Relaxed point defects in Al3AsP2 (Cmc21)

Each is one defect in a periodic cell, named by the atoms that it adds and removes. Nearby atoms may have rearranged, and its site needn't be the most stable one. Unless it was free, the lattice is the bulk crystal's, which may come from another functional.

One interstitial P atom (Al36As12P25, charge +1), loosely relaxed in r2SCAN:
73
Lattice="-11.7374 0 0 -5.8687 10.1682 0 0 0 -12.8518" pbc="T T T"
Al -11.754 2.124 -12.85
Al -3.865 2.214 -12.828
Al -7.851 2.255 -12.815
Al -9.626 5.673 -12.794
Al -7.866 9.031 -12.818
Al -15.63 9.111 -12.835
P -12.189 5.823 -11.4
P -14.281 5.927 -10.724
P -15.67 9.148 -10.453
As -11.707 2.188 -10.421
P -7.783 2.241 -10.432
P -3.865 2.197 -10.449
As -5.77 5.632 -10.448
P -9.419 5.657 -10.42
As -11.712 8.957 -10.431
P -7.81 9.045 -10.437
Al -5.846 1.13 -9.682
Al -11.321 4.447 -9.72
Al -5.843 7.97 -9.689
Al -9.699 1.138 -9.573
Al -1.975 1.077 -9.572
Al -7.664 4.433 -9.552
Al -3.883 4.372 -9.579
Al -9.669 7.856 -9.585
Al -13.821 8 -9.633
As -11.726 4.573 -7.299
P -13.727 7.92 -7.255
As -5.863 1.139 -7.238
P -1.948 1.122 -7.201
P -9.767 1.156 -7.198
P -7.819 4.497 -7.189
P -3.886 4.486 -7.218
P -9.748 7.904 -7.213
As -5.865 7.92 -7.245
Al -11.734 2.253 -6.458
Al -5.855 5.598 -6.481
Al -11.731 8.98 -6.498
Al -7.849 2.276 -6.376
Al -3.857 2.256 -6.399
Al -13.737 5.695 -6.449
Al -9.722 5.681 -6.398
Al -15.622 9.088 -6.418
Al -7.85 9.063 -6.385
P -3.894 2.237 -4.031
As -11.742 2.313 -3.969
P -7.817 2.263 -4.003
As -5.875 5.65 -4.041
P -13.733 5.696 -4.043
P -9.761 5.659 -3.994
As -11.716 9.02 -4.05
P -15.663 9.094 -4.045
P -7.819 9.052 -4.005
Al -3.895 4.468 -3.277
Al -11.772 4.663 -3.256
Al -13.761 7.95 -3.274
Al -5.856 7.968 -3.258
Al -9.733 1.137 -3.19
Al -1.997 1.105 -3.185
Al -5.861 1.166 -3.25
Al -7.856 4.482 -3.196
Al -9.719 7.891 -3.19
P -4.005 4.393 -0.914
P -13.747 8.016 -0.911
As -5.871 1.078 -0.794
P -1.972 1.081 -0.803
P -9.776 1.154 -0.812
P -7.821 4.465 -0.821
P -9.757 7.865 -0.807
As -5.86 7.899 -0.801
As -11.777 4.515 -0.619
Al -14.1 5.841 -0.201
Al -5.877 5.562 -0.052
Al -11.731 8.897 -0.026

One interstitial P atom (Al36As12P25, charge +3), loosely relaxed in r2SCAN:
73
Lattice="-11.7374 0 0 -5.8687 10.1682 0 0 0 -12.8518" pbc="T T T"
As -11.735 2.266 -10.453
P -7.792 2.298 -10.495
P -3.928 2.3 -10.5
As -5.859 5.604 -10.491
P -13.703 5.66 -10.469
P -9.756 5.658 -10.472
P -15.623 9.033 -10.467
As -11.734 9.021 -10.478
P -7.849 9.037 -10.467
Al -9.661 1.123 -9.777
Al -2.071 1.124 -9.773
Al -5.859 1.174 -9.752
Al -5.87 7.913 -9.804
Al -7.873 4.508 -9.668
Al -3.854 4.506 -9.661
Al -11.732 4.616 -9.716
Al -13.72 7.873 -9.646
Al -9.754 7.872 -9.643
P -11.736 0.129 -8.218
P -9.846 1.047 -7.3
As -5.879 1.118 -7.289
P -1.903 1.074 -7.31
P -7.87 4.534 -7.281
P -3.878 4.528 -7.271
As -11.741 4.589 -7.268
P -13.692 7.887 -7.264
P -9.798 7.89 -7.26
As -5.864 7.976 -7.265
Al -11.747 8.963 -6.462
Al -11.747 2.356 -6.383
Al -7.759 2.37 -6.371
Al -3.981 2.361 -6.37
Al -5.871 5.464 -6.44
Al -13.734 5.691 -6.378
Al -9.745 5.692 -6.381
Al -15.516 8.993 -6.331
Al -7.963 9.003 -6.338
As -11.734 2.233 -3.983
P -7.841 2.265 -4.035
P -3.892 2.261 -4.032
As -5.862 5.636 -4.03
P -13.694 5.654 -4.018
P -9.767 5.653 -4.022
P -15.628 9.035 -3.996
As -11.734 9.01 -4.03
P -7.842 9.037 -4.001
Al -5.868 1.163 -3.285
Al -5.869 7.964 -3.262
Al -9.724 1.089 -3.189
Al -2.013 1.089 -3.19
Al -7.882 4.499 -3.204
Al -3.847 4.497 -3.203
Al -11.732 4.583 -3.249
Al -13.726 7.868 -3.183
Al -9.748 7.868 -3.182
P -9.765 1.112 -0.815
As -5.876 1.137 -0.841
P -1.987 1.113 -0.816
As -11.742 4.522 -0.795
P -7.847 4.509 -0.835
P -3.899 4.512 -0.835
P -13.711 7.889 -0.813
P -9.782 7.889 -0.812
As -5.876 7.914 -0.819
Al -11.742 2.177 -0.107
Al -5.871 5.578 -0.101
Al -11.745 8.978 -0.08
Al -7.863 2.291 -0.034
Al -3.883 2.294 -0.037
Al -13.746 5.669 0.001
Al -9.732 5.668 -0.003
Al -15.603 9.051 -0.024
Al -7.882 9.051 -0.025

One interstitial P atom (Al36As12P25, charge -1), loosely relaxed in r2SCAN:
73
Lattice="-11.7374 0 0 -5.8687 10.1682 0 0 0 -12.8518" pbc="T T T"
Al -3.856 2.307 -12.791
Al -13.729 5.686 -12.828
Al -15.616 9.128 -12.834
Al -7.898 9.109 -12.806
P -12.783 3.039 -10.803
As -11.518 0.989 -10.72
P -7.846 2.31 -10.468
P -9.8 5.635 -10.466
P -13.812 5.742 -10.453
P -15.615 8.971 -10.455
As -11.8 9.014 -10.455
P -4.065 2.249 -10.426
As -5.91 5.686 -10.448
P -7.997 9.03 -10.431
Al -5.961 1.172 -9.692
Al -2.067 1.165 -9.682
Al -11.808 4.724 -9.671
Al -5.944 8.052 -9.73
Al -7.891 4.521 -9.624
Al -3.918 4.489 -9.645
Al -9.828 7.847 -9.629
Al -13.769 7.884 -9.587
Al -9.531 1.017 -9.53
P -1.973 1.168 -7.291
P -3.915 4.535 -7.251
As -5.883 7.967 -7.262
P -9.734 1.145 -7.188
As -5.885 1.152 -7.236
P -7.844 4.542 -7.239
As -11.736 4.562 -7.238
P -13.721 7.916 -7.211
P -9.792 7.922 -7.239
Al -11.741 2.219 -6.516
Al -5.872 5.634 -6.492
Al -11.752 8.997 -6.464
Al -7.846 2.325 -6.383
Al -3.869 2.31 -6.437
Al -13.756 5.686 -6.407
Al -9.73 5.71 -6.408
Al -15.614 9.079 -6.395
Al -7.884 9.109 -6.445
As -11.724 2.266 -4.059
P -7.843 9.077 -4.052
P -7.812 2.312 -4.017
P -3.897 2.291 -4.048
P -13.707 5.674 -4.029
P -9.746 5.689 -4.036
As -5.853 5.67 -4.028
As -11.738 9.041 -4.018
P -15.635 9.068 -4.021
Al -5.858 1.208 -3.258
Al -11.721 4.607 -3.298
Al -5.878 8.005 -3.258
Al -9.71 1.136 -3.214
Al -2.006 1.129 -3.215
Al -7.859 4.531 -3.188
Al -3.86 4.506 -3.182
Al -13.746 7.898 -3.19
Al -9.73 7.91 -3.19
P -9.778 1.171 -0.857
As -11.733 4.561 -0.867
P -2.004 1.14 -0.849
As -5.873 1.169 -0.811
P -7.84 4.544 -0.809
P -3.904 4.528 -0.795
P -13.737 7.921 -0.821
P -9.782 7.925 -0.812
As -5.891 7.967 -0.8
Al -11.767 8.995 -0.067
Al -11.786 2.225 -0.018
Al -7.889 2.3 -0.011
Al -5.871 5.628 -0.046
Al -9.754 5.695 -0.004

One interstitial P atom (Al36As12P25, charge -3), loosely relaxed in r2SCAN:
73
Lattice="-11.7374 0 0 -5.8687 10.1682 0 0 0 -12.8518" pbc="T T T"
Al -7.827 2.278 -12.848
Al -11.747 8.742 -12.753
Al -15.638 9.08 -12.846
Al -9.75 5.673 -12.661
Al -13.544 5.789 -12.677
P -11.519 6.636 -11.463
As -11.771 2.332 -10.468
P -7.854 2.255 -10.457
As -5.842 5.625 -10.464
P -7.958 9.004 -10.472
P -15.71 9.068 -10.455
P -3.925 2.289 -10.446
P -9.367 5.417 -10.279
P -13.911 5.615 -10.307
As -11.833 9.264 -10.321
Al -11.667 4.82 -9.904
Al -9.957 7.684 -9.841
Al -9.778 1.141 -9.662
Al -2.037 1.095 -9.681
Al -13.77 7.887 -9.657
Al -5.954 7.953 -9.745
Al -5.908 1.323 -9.617
Al -7.624 4.345 -9.451
Al -3.961 4.463 -9.533
P -9.814 7.852 -7.353
P -9.769 1.127 -7.26
P -2.001 1.108 -7.277
As -11.739 4.547 -7.35
As -5.9 7.887 -7.27
As -5.872 1.153 -7.17
P -3.923 4.475 -7.16
P -13.753 7.901 -7.242
P -7.782 4.453 -7.103
Al -11.755 2.215 -6.561
Al -9.739 5.655 -6.465
Al -11.745 8.944 -6.527
Al -7.924 9.03 -6.493
Al -5.852 5.581 -6.396
Al -13.725 5.665 -6.441
Al -15.645 9.065 -6.44
Al -7.873 2.241 -6.323
Al -3.866 2.263 -6.348
As -11.736 2.21 -4.102
P -9.744 5.635 -4.076
P -13.693 5.65 -4.052
P -15.65 9.041 -4.055
As -11.729 9.004 -4.062
P -7.83 9.043 -4.1
P -7.83 2.235 -3.959
P -3.894 2.259 -3.972
As -5.839 5.624 -3.961
Al -11.723 4.537 -3.326
Al -5.879 7.968 -3.262
Al -9.751 1.087 -3.182
Al -5.856 1.143 -3.198
Al -1.995 1.083 -3.197
Al -7.873 4.481 -3.165
Al -13.75 7.881 -3.217
Al -9.706 7.87 -3.24
Al -3.819 4.493 -3.122
As -11.705 4.487 -0.923
P -13.787 7.941 -0.864
P -9.728 7.87 -0.907
As -5.86 1.031 -0.761
P -9.777 1.134 -0.804
P -1.982 1.111 -0.815
P -7.835 4.502 -0.8
P -3.799 4.552 -0.757
As -5.894 7.913 -0.809
Al -11.753 2.221 -0.075
Al -5.837 5.543 -0.075
Al -3.895 2.303 0.001
Al -7.915 9.044 -0.005

One interstitial P atom (Al36As12P25, charge +2, atomic moments summing to 0.5 μB), loosely relaxed in r2SCAN:
73
Lattice="-11.7374 0 0 -5.8687 10.1682 0 0 0 -12.8518" pbc="T T T"
As -11.732 2.273 -10.49
P -7.82 2.275 -10.488
P -3.907 2.277 -10.486
As -5.861 5.619 -10.485
P -13.706 5.661 -10.475
P -9.755 5.661 -10.475
P -15.617 9.035 -10.489
As -11.729 9.021 -10.482
P -7.843 9.045 -10.478
Al -5.865 1.181 -9.752
Al -5.862 7.95 -9.793
Al -9.72 1.108 -9.74
Al -2.012 1.119 -9.725
Al -7.87 4.493 -9.678
Al -3.861 4.493 -9.673
Al -11.732 4.599 -9.741
Al -13.726 7.878 -9.666
Al -9.738 7.879 -9.659
P -11.715 0.029 -7.93
P -9.786 1.093 -7.283
As -5.886 1.123 -7.287
P -1.974 1.125 -7.278
P -7.872 4.512 -7.282
P -3.884 4.513 -7.279
As -11.744 4.584 -7.281
P -13.692 7.886 -7.277
P -9.789 7.894 -7.269
As -5.86 7.88 -7.252
Al -11.742 8.969 -6.479
Al -11.76 2.335 -6.406
Al -7.779 2.338 -6.374
Al -3.97 2.34 -6.384
Al -5.869 5.415 -6.434
Al -13.742 5.685 -6.4
Al -9.742 5.689 -6.4
Al -7.956 9.03 -6.354
Al -15.513 9.003 -6.343
As -11.733 2.245 -4
P -7.835 2.268 -4.029
P -3.902 2.267 -4.032
As -5.865 5.624 -4.026
P -13.703 5.657 -4.036
P -9.763 5.657 -4.037
P -15.63 9.04 -4.006
As -11.733 9.016 -4.042
P -7.836 9.046 -4.012
Al -5.867 1.17 -3.275
Al -11.734 4.594 -3.268
Al -5.869 7.96 -3.272
Al -9.727 1.1 -3.195
Al -2.013 1.103 -3.199
Al -7.884 4.496 -3.197
Al -3.85 4.493 -3.197
Al -13.725 7.871 -3.196
Al -9.742 7.874 -3.196
P -9.771 1.122 -0.825
As -5.876 1.141 -0.833
P -1.984 1.126 -0.827
As -11.743 4.542 -0.825
P -7.85 4.513 -0.829
P -3.898 4.514 -0.829
P -13.712 7.899 -0.828
P -9.773 7.9 -0.825
As -5.877 7.917 -0.828
Al -11.744 2.209 -0.103
Al -5.872 5.582 -0.091
Al -11.742 8.979 -0.083
Al -7.871 2.29 -0.02
Al -3.877 2.292 -0.019
Al -13.743 5.679 -0.005
Al -9.737 5.679 -0.007
Al -15.603 9.06 -0.028
Al -7.879 9.066 -0.02

One interstitial P atom (Al36As12P25, charge -2, atomic moments summing to 0.5 μB), loosely relaxed in r2SCAN:
73
Lattice="-11.7374 0 0 -5.8687 10.1682 0 0 0 -12.8518" pbc="T T T"
Al -11.716 8.826 -12.802
Al -15.616 9.063 -12.84
Al -9.705 5.706 -12.737
Al -13.568 5.764 -12.679
P -11.475 6.739 -11.341
P -7.865 2.203 -10.472
As -11.777 2.32 -10.455
P -3.929 2.267 -10.455
As -5.879 5.609 -10.465
P -15.727 9.049 -10.453
P -7.951 9.005 -10.473
P -9.444 5.404 -10.353
P -13.922 5.608 -10.323
As -11.864 9.224 -10.338
Al -11.718 4.79 -9.839
Al -9.898 7.706 -9.794
Al -2.038 1.089 -9.667
Al -5.963 7.938 -9.733
Al -9.795 1.117 -9.646
Al -5.909 1.308 -9.631
Al -13.813 7.879 -9.626
Al -7.678 4.304 -9.518
Al -3.985 4.448 -9.547
P -9.78 1.117 -7.251
P -1.999 1.11 -7.268
As -11.75 4.552 -7.323
P -9.808 7.855 -7.34
As -5.903 7.885 -7.265
As -5.88 1.148 -7.19
P -7.807 4.46 -7.162
P -3.926 4.476 -7.174
P -13.756 7.896 -7.228
Al -11.758 2.216 -6.542
Al -9.742 5.656 -6.457
Al -11.748 8.946 -6.529
Al -7.915 9.035 -6.479
Al -7.884 2.25 -6.35
Al -3.871 2.263 -6.362
Al -5.867 5.572 -6.42
Al -13.74 5.664 -6.422
Al -15.648 9.058 -6.424
As -11.729 2.234 -4.076
P -9.739 5.641 -4.067
As -11.723 9.003 -4.063
P -7.819 9.052 -4.089
P -7.831 2.24 -3.981
P -3.891 2.258 -3.986
As -5.84 5.62 -3.98
P -13.689 5.652 -4.034
P -15.641 9.039 -4.04
Al -11.713 4.562 -3.292
Al -5.873 7.962 -3.267
Al -9.744 1.09 -3.186
Al -5.856 1.148 -3.228
Al -1.988 1.094 -3.198
Al -7.863 4.479 -3.179
Al -13.738 7.88 -3.204
Al -9.696 7.878 -3.247
Al -3.824 4.489 -3.137
As -11.687 4.513 -0.861
P -9.71 7.897 -0.903
P -9.769 1.119 -0.805
As -5.853 1.064 -0.787
P -1.968 1.125 -0.815
P -7.818 4.495 -0.813
P -3.8 4.549 -0.767
P -13.739 7.925 -0.838
As -5.876 7.908 -0.814
Al -11.735 2.215 -0.057
Al -5.831 5.546 -0.075
Al -7.834 2.271 -0.006
Al -3.882 2.305 -0.002
Al -7.881 9.059 -0.004

One interstitial As atom (Al36As13P24, charge +1), loosely relaxed in r2SCAN:
73
Lattice="-11.7374 0 0 -5.8687 10.1682 0 0 0 -12.8518" pbc="T T T"
Al -7.804 2.335 -12.831
Al -3.776 2.346 -12.812
Al -9.681 5.697 -12.789
Al -13.787 5.782 -12.81
Al -7.894 9.033 -12.831
Al -15.584 9.093 -12.829
As -12.799 3.418 -11.342
As -11.633 1.349 -10.777
P -7.766 2.325 -10.446
P -3.832 2.331 -10.427
P -9.768 5.656 -10.427
As -5.895 5.655 -10.449
P -13.861 5.945 -10.423
P -7.93 8.945 -10.446
P -15.673 9.108 -10.444
As -11.736 9.075 -10.439
Al -5.816 1.227 -9.673
Al -11.85 4.918 -9.689
Al -5.893 7.98 -9.693
Al -2.064 0.963 -9.614
Al -9.57 1.133 -9.55
Al -7.876 4.524 -9.574
Al -3.886 4.579 -9.59
Al -9.8 7.853 -9.579
Al -13.779 8.082 -9.545
As -11.781 4.527 -7.278
P -1.982 1.11 -7.25
P -9.747 1.153 -7.2
As -5.864 1.166 -7.233
P -7.859 4.543 -7.205
P -3.915 4.544 -7.218
P -13.707 7.94 -7.186
P -9.804 7.89 -7.205
As -5.873 7.943 -7.247
Al -11.751 2.198 -6.513
Al -5.882 5.624 -6.464
Al -7.843 2.322 -6.392
Al -3.867 2.313 -6.424
Al -13.754 5.697 -6.395
Al -9.778 5.666 -6.385
Al -11.739 9.016 -6.443
Al -7.885 9.044 -6.42
Al -15.615 9.08 -6.401
As -11.74 2.203 -4.04
P -7.801 2.296 -4.026
P -3.891 2.292 -4.049
P -9.81 5.624 -3.979
As -5.872 5.649 -4.015
P -13.705 5.667 -3.998
P -15.635 9.037 -4.033
P -7.855 9 -4.047
As -11.727 9.05 -4.001
Al -9.679 1.094 -3.266
Al -2.046 1.055 -3.276
Al -11.785 4.515 -3.27
Al -5.87 7.976 -3.261
Al -5.843 1.213 -3.248
Al -7.873 4.506 -3.186
Al -3.873 4.505 -3.192
Al -13.732 7.907 -3.197
Al -9.755 7.867 -3.183
P -2.034 1.045 -0.916
P -9.619 1.109 -0.9
As -5.804 1.201 -0.791
P -7.818 4.547 -0.805
P -3.882 4.551 -0.808
P -9.798 7.884 -0.803
P -13.689 7.96 -0.824
As -5.858 7.959 -0.803
As -11.717 4.517 -0.679
Al -11.696 1.92 -0.324
Al -5.851 5.627 -0.05
Al -11.728 9.031 -0.044

One interstitial As atom (Al36As13P24, charge +3), relaxed in r2SCAN:
73
Lattice="-11.7374 0 0 -5.8687 10.1682 0 0 0 -12.8518" pbc="T T T"
Al -7.826 2.306 -12.787
Al -3.988 2.302 -12.793
Al -5.863 5.598 -12.845
Al -13.812 5.748 -12.79
Al -15.598 9.021 -12.795
Al -11.729 8.966 -12.836
Al -9.617 5.687 -12.707
Al -7.82 8.994 -12.717
As -13.043 2.979 -12.086
P -3.872 2.248 -10.404
P -7.786 2.274 -10.421
P -13.677 5.636 -10.408
P -9.728 5.643 -10.359
As -5.849 5.628 -10.405
P -15.61 9.003 -10.428
As -11.702 8.995 -10.404
P -7.807 9.035 -10.363
As -11.722 2.237 -10.22
Al -9.599 1.026 -9.619
Al -5.852 1.147 -9.649
Al -3.861 4.489 -9.577
Al -13.707 7.877 -9.579
Al -5.842 7.946 -9.624
Al -2.041 1.047 -9.468
Al -7.833 4.484 -9.547
Al -11.7 4.637 -9.541
Al -9.709 7.872 -9.54
P -9.759 1.11 -7.228
As -5.857 1.126 -7.207
P -7.832 4.51 -7.182
P -3.897 4.503 -7.204
P -13.695 7.889 -7.209
P -9.758 7.889 -7.166
As -5.871 7.914 -7.186
P -1.983 1.105 -7.106
As -11.73 4.543 -7.105
Al -11.723 2.186 -6.516
Al -7.847 2.286 -6.41
Al -3.887 2.298 -6.369
Al -5.858 5.585 -6.447
Al -13.766 5.682 -6.37
Al -15.594 9.038 -6.41
Al -11.729 8.967 -6.444
Al -9.698 5.679 -6.337
Al -7.865 9.032 -6.336
P -7.767 2.286 -4.035
P -3.903 2.293 -3.989
P -13.728 5.647 -3.988
As -5.868 5.638 -3.995
P -15.609 8.983 -4.033
As -11.712 9.003 -3.992
As -11.66 2.2 -3.911
P -9.732 5.655 -3.941
P -7.826 9.026 -3.942
Al -11.746 4.611 -3.358
Al -2.054 1.094 -3.266
Al -5.846 1.159 -3.255
Al -9.52 0.988 -3.228
Al -3.889 4.507 -3.161
Al -13.71 7.87 -3.174
Al -5.844 7.952 -3.229
Al -7.84 4.482 -3.149
Al -9.732 7.878 -3.121
Al -11.567 2.124 -1.359
P -9.628 1.049 -0.85
As -5.885 1.105 -0.801
P -1.97 1.107 -0.76
P -7.811 4.502 -0.771
P -3.906 4.511 -0.781
As -11.699 4.592 -0.78
P -13.694 7.915 -0.791
As -5.851 7.913 -0.781
P -9.757 7.896 -0.736

One interstitial As atom (Al36As13P24, charge -1), loosely relaxed in r2SCAN:
73
Lattice="-11.7374 0 0 -5.8687 10.1682 0 0 0 -12.8518" pbc="T T T"
Al -7.852 2.255 -12.834
Al -3.812 2.263 -12.752
Al -13.694 5.635 -12.805
Al -9.728 5.647 -12.832
Al -15.585 9.071 -12.805
Al -7.866 9.061 -12.778
As -12.805 3.032 -10.797
As -11.517 0.873 -10.732
P -4.053 2.186 -10.387
P -7.842 2.261 -10.442
P -9.761 5.598 -10.439
As -5.878 5.632 -10.419
P -13.788 5.707 -10.426
P -15.584 8.909 -10.43
As -11.777 8.968 -10.431
P -7.982 8.962 -10.405
Al -5.959 1.123 -9.665
Al -5.919 8.004 -9.708
Al -2.064 1.068 -9.633
Al -3.885 4.433 -9.615
Al -7.862 4.474 -9.597
Al -11.76 4.73 -9.607
Al -9.812 7.8 -9.598
Al -9.54 0.968 -9.526
Al -13.736 7.843 -9.549
P -1.952 1.109 -7.25
P -9.72 1.1 -7.178
As -5.867 1.108 -7.209
As -11.708 4.526 -7.189
P -7.818 4.493 -7.213
P -3.885 4.487 -7.22
P -13.695 7.876 -7.178
P -9.773 7.875 -7.21
As -5.859 7.92 -7.239
Al -11.72 2.173 -6.491
Al -5.845 5.586 -6.469
Al -7.83 2.276 -6.361
Al -3.848 2.262 -6.408
Al -13.733 5.646 -6.376
Al -9.697 5.667 -6.374
Al -15.594 9.037 -6.374
Al -11.728 8.956 -6.428
Al -7.861 9.052 -6.41
As -11.702 2.221 -4.033
P -3.872 2.249 -4.02
P -7.789 2.266 -3.994
P -13.683 5.632 -4.001
P -9.714 5.646 -4.006
As -5.824 5.625 -4.004
P -15.612 9.02 -3.999
As -11.712 9.001 -3.984
P -7.817 9.026 -4.022
Al -11.693 4.567 -3.278
Al -9.686 1.087 -3.199
Al -1.984 1.08 -3.193
Al -5.833 1.167 -3.227
Al -7.829 4.485 -3.162
Al -3.833 4.463 -3.152
Al -13.721 7.854 -3.164
Al -9.705 7.865 -3.159
Al -5.851 7.957 -3.229
As -11.698 4.505 -0.851
P -9.725 1.108 -0.843
As -5.834 1.129 -0.78
P -1.972 1.087 -0.831
P -7.811 4.497 -0.782
P -3.874 4.479 -0.765
P -13.705 7.867 -0.797
P -9.755 7.879 -0.782
As -5.86 7.916 -0.771
Al -11.725 2.147 -0.036
Al -5.841 5.578 -0.016
Al -11.741 8.951 -0.044

One interstitial As atom (Al36As13P24, charge -3), loosely relaxed in r2SCAN:
73
Lattice="-11.7374 0 0 -5.8687 10.1682 0 0 0 -12.8518" pbc="T T T"
Al -7.837 2.293 -12.846
Al -3.89 2.315 -12.846
Al -11.75 8.828 -12.776
Al -15.633 9.092 -12.848
Al -9.724 5.676 -12.671
Al -13.619 5.767 -12.695
As -11.565 6.667 -11.449
As -11.764 2.326 -10.465
P -7.854 2.275 -10.462
As -5.847 5.639 -10.469
P -7.939 9.019 -10.47
P -15.685 9.069 -10.458
P -3.918 2.298 -10.449
P -9.374 5.435 -10.271
P -13.939 5.596 -10.302
As -11.814 9.311 -10.319
Al -11.68 4.787 -9.862
Al -9.921 7.722 -9.799
Al -9.766 1.142 -9.666
Al -2.033 1.105 -9.678
Al -13.735 7.879 -9.678
Al -5.934 7.967 -9.75
Al -5.906 1.362 -9.613
Al -7.627 4.363 -9.455
Al -3.984 4.461 -9.522
P -9.764 1.135 -7.266
P -1.999 1.122 -7.276
As -11.742 4.554 -7.331
P -13.745 7.91 -7.256
P -9.806 7.865 -7.336
As -5.896 7.9 -7.275
As -5.872 1.168 -7.169
P -3.928 4.484 -7.153
P -7.783 4.467 -7.105
Al -11.75 2.218 -6.557
Al -9.737 5.664 -6.459
Al -11.745 8.958 -6.53
Al -7.913 9.047 -6.488
Al -5.856 5.595 -6.397
Al -13.732 5.68 -6.44
Al -15.637 9.072 -6.447
Al -7.873 2.255 -6.328
Al -3.865 2.274 -6.347
As -11.738 2.219 -4.1
P -9.746 5.649 -4.069
P -13.696 5.663 -4.05
As -11.731 9.016 -4.063
P -15.647 9.055 -4.06
P -7.825 9.055 -4.098
P -7.829 2.247 -3.965
P -3.889 2.268 -3.974
As -5.846 5.638 -3.964
Al -11.725 4.545 -3.322
Al -5.875 7.982 -3.264
Al -9.749 1.1 -3.185
Al -1.993 1.092 -3.191
Al -5.855 1.157 -3.211
Al -7.876 4.491 -3.171
Al -13.754 7.895 -3.213
Al -9.703 7.888 -3.236
Al -3.826 4.504 -3.139
As -11.716 4.505 -0.917
P -9.734 7.891 -0.902
P -13.785 7.951 -0.861
P -9.779 1.147 -0.807
As -5.862 1.071 -0.773
P -1.982 1.124 -0.809
P -7.837 4.512 -0.807
P -3.826 4.557 -0.772
As -5.89 7.926 -0.812
Al -11.752 2.238 -0.075
Al -5.849 5.561 -0.073
Al -7.912 9.054 -0.006

One interstitial As atom (Al36As13P24, charge +2, atomic moments summing to 0.5 μB), loosely relaxed in r2SCAN:
73
Lattice="-11.7374 0 0 -5.8687 10.1682 0 0 0 -12.8518" pbc="T T T"
Al -7.832 2.302 -12.795
Al -3.9 2.3 -12.78
Al -13.774 5.71 -12.778
Al -15.6 9.033 -12.799
Al -11.736 8.981 -12.845
Al -7.836 9.003 -12.753
Al -9.637 5.69 -12.742
As -12.831 2.865 -12.109
P -3.886 2.242 -10.394
P -7.804 2.27 -10.421
P -9.741 5.639 -10.379
As -5.85 5.627 -10.413
P -13.68 5.653 -10.396
P -15.617 9.019 -10.425
As -11.713 9.003 -10.405
P -7.812 9.047 -10.383
As -11.717 2.243 -10.085
Al -5.859 1.16 -9.651
Al -9.619 1.037 -9.588
Al -7.841 4.484 -9.564
Al -3.855 4.483 -9.586
Al -13.72 7.879 -9.58
Al -9.714 7.873 -9.567
Al -5.848 7.95 -9.642
Al -2.06 1.054 -9.459
Al -11.716 4.655 -9.527
P -9.756 1.107 -7.197
As -5.867 1.126 -7.206
P -7.831 4.505 -7.194
P -3.895 4.502 -7.21
P -13.699 7.894 -7.206
P -9.767 7.892 -7.188
As -5.866 7.914 -7.199
P -1.993 1.098 -7.098
As -11.73 4.555 -7.09
Al -11.728 2.188 -6.492
Al -5.857 5.584 -6.452
Al -7.848 2.285 -6.391
Al -3.895 2.297 -6.367
Al -13.771 5.687 -6.364
Al -15.594 9.038 -6.393
Al -11.733 8.97 -6.436
Al -7.868 9.021 -6.352
Al -9.691 5.687 -6.349
P -7.77 2.285 -4.02
P -3.906 2.291 -3.996
As -5.854 5.63 -3.998
P -13.725 5.651 -3.989
P -9.717 5.66 -3.967
P -15.608 8.986 -4.02
As -11.712 9.007 -3.982
P -7.82 8.997 -3.975
As -11.676 2.203 -3.905
Al -11.728 4.622 -3.366
Al -2.064 1.06 -3.287
Al -9.552 1.005 -3.225
Al -5.843 1.166 -3.228
Al -13.711 7.868 -3.153
Al -5.843 7.945 -3.226
Al -7.837 4.486 -3.149
Al -3.873 4.498 -3.145
Al -9.728 7.875 -3.122
Al -11.62 2.135 -1.266
P -2.061 1.026 -0.874
P -9.641 1.058 -0.854
As -11.688 4.697 -0.864
As -5.863 1.134 -0.776
P -7.811 4.506 -0.771
P -3.892 4.509 -0.769
P -13.701 7.908 -0.773
As -5.853 7.909 -0.778
P -9.762 7.899 -0.74
Al -5.851 5.589 -0.004

One interstitial As atom (Al36As13P24, charge -2, atomic moments summing to 0.5 μB), relaxed in r2SCAN:
73
Lattice="-11.7374 0 0 -5.8687 10.1682 0 0 0 -12.8518" pbc="T T T"
Al -3.88 2.316 -12.85
Al -11.719 8.896 -12.819
Al -15.613 9.074 -12.842
Al -9.678 5.698 -12.749
Al -13.621 5.75 -12.693
As -11.525 6.759 -11.341
P -7.869 2.228 -10.475
As -11.773 2.313 -10.454
P -3.927 2.281 -10.454
As -5.883 5.623 -10.469
P -7.933 9.021 -10.471
P -15.71 9.054 -10.455
P -9.445 5.422 -10.346
P -13.942 5.593 -10.316
As -11.85 9.278 -10.332
Al -11.725 4.756 -9.807
Al -9.87 7.742 -9.764
Al -2.039 1.1 -9.665
Al -5.948 7.95 -9.734
Al -9.785 1.121 -9.648
Al -5.913 1.351 -9.622
Al -13.79 7.881 -9.638
Al -7.68 4.325 -9.518
Al -4.004 4.453 -9.536
P -9.778 1.128 -7.255
P -1.999 1.122 -7.269
As -11.75 4.558 -7.307
P -9.804 7.871 -7.325
As -5.898 7.899 -7.267
As -5.879 1.166 -7.185
P -7.807 4.473 -7.161
P -3.93 4.487 -7.166
P -13.75 7.904 -7.237
Al -11.756 2.221 -6.538
Al -9.74 5.668 -6.455
Al -11.75 8.962 -6.529
Al -7.908 9.051 -6.475
Al -7.885 2.264 -6.352
Al -3.869 2.275 -6.359
Al -5.87 5.587 -6.422
Al -13.742 5.676 -6.42
Al -15.64 9.068 -6.431
As -11.728 2.242 -4.076
P -9.74 5.653 -4.065
As -11.72 9.015 -4.061
P -7.816 9.064 -4.088
P -7.835 2.253 -3.986
P -3.886 2.268 -3.987
As -5.842 5.635 -3.984
P -13.689 5.665 -4.031
P -15.641 9.05 -4.046
Al -11.714 4.57 -3.29
Al -5.871 7.976 -3.267
Al -9.745 1.099 -3.188
Al -1.986 1.104 -3.195
Al -5.856 1.165 -3.243
Al -7.863 4.491 -3.189
Al -13.74 7.896 -3.202
Al -9.691 7.891 -3.242
Al -3.828 4.5 -3.15
As -11.694 4.525 -0.858
P -9.714 7.91 -0.897
P -9.768 1.13 -0.807
As -5.856 1.099 -0.802
P -1.969 1.138 -0.812
P -7.812 4.503 -0.824
P -3.816 4.553 -0.78
P -13.738 7.937 -0.837
As -5.876 7.92 -0.813
Al -11.733 2.226 -0.058
Al -5.835 5.561 -0.075
Al -7.84 2.285 -0.004
Al -7.883 9.07 -0.004
